Relaxed structures: In0.875Al0.125As/In0.8125Ga0.1875P on InP(001)

Each layer is strained to the substrate's lattice, and an alloy is one quasirandom cell.

A superlattice of the two layers (Al3As24Ga5In40P24), relaxed in r2SCAN:
96
Lattice="8.3226 0 0 0 8.3226 0 0 0 35.6865" pbc="T T T"
In 8.299 8.297 0.7
Al 4.183 4.178 0.756
In 8.302 4.179 0.765
In 4.179 8.301 0.768
As 2.182 4.178 2.206
As 6.14 4.16 2.241
As 6.261 0.001 2.318
As 2.059 8.314 2.284
In 2.093 2.104 3.836
In 6.232 2.102 3.85
In 2.092 6.224 3.836
In 6.232 6.221 3.842
As 4.17 2.081 5.441
As 8.316 2.09 5.424
As 0 6.233 5.4
As 4.162 6.244 5.416
In 4.185 4.177 6.998
In 8.3 4.177 6.997
In 4.184 8.308 7
In 8.301 8.307 6.999
As 2.09 0.001 8.543
As 2.081 4.162 8.524
As 6.243 4.263 8.618
As 6.231 8.221 8.636
In 2.104 2.093 10.097
In 6.227 2.091 10.091
In 2.1 6.231 10.101
Al 6.228 6.23 10.098
As 8.224 6.254 11.534
As 0.004 2.065 11.626
As 4.264 6.146 11.609
As 4.166 2.178 11.699
Al 4.18 4.181 13.116
In 8.311 4.182 13.131
In 4.179 8.303 13.126
In 8.308 8.298 13.177
As 2.189 4.173 14.571
As 6.138 4.162 14.595
As 6.219 0.002 14.738
As 2.106 8.319 14.711
In 2.129 2.128 16.24
In 6.203 2.128 16.242
In 2.126 6.2 16.226
In 6.199 6.197 16.233
As 0.002 6.234 17.73
As 8.316 2.086 17.767
As 4.178 2.191 17.894
As 4.162 6.137 17.859
Ga 4.179 4.187 19.345
In 8.303 4.181 19.316
In 4.178 8.305 19.323
In 8.296 8.299 19.331
P 2.177 4.165 20.646
P 6.146 4.259 20.734
P 2.088 0.001 20.757
P 6.221 8.214 20.847
In 2.121 2.119 22.162
In 6.205 2.11 22.161
In 2.111 6.207 22.164
Ga 6.198 6.201 22.167
P 8.216 6.225 23.478
P 0.001 2.086 23.561
P 4.255 6.142 23.594
P 4.164 2.182 23.678
Ga 4.182 4.178 24.993
In 8.305 4.177 24.989
In 4.178 8.305 24.999
In 8.301 8.299 24.992
P 2.184 4.175 26.333
P 6.141 4.161 26.364
P 2.088 8.316 26.449
P 6.231 0.002 26.481
In 2.121 2.122 27.882
In 6.205 2.12 27.89
In 2.119 6.207 27.874
In 6.203 6.205 27.882
P 8.315 2.089 29.316
P 0 6.232 29.284
P 4.174 2.185 29.431
P 4.16 6.144 29.4
Ga 4.175 4.185 30.768
In 8.303 4.179 30.766
In 4.176 8.307 30.777
In 8.298 8.302 30.776
P 2.183 4.164 32.082
P 2.087 0.001 32.207
P 6.136 4.257 32.166
P 6.223 8.218 32.29
In 2.124 2.125 33.602
In 6.199 2.116 33.6
In 2.115 6.202 33.603
Ga 6.196 6.197 33.597
P 8.214 6.207 34.905
P 0 2.103 34.993
P 4.26 6.139 35.043
P 4.163 2.182 35.133
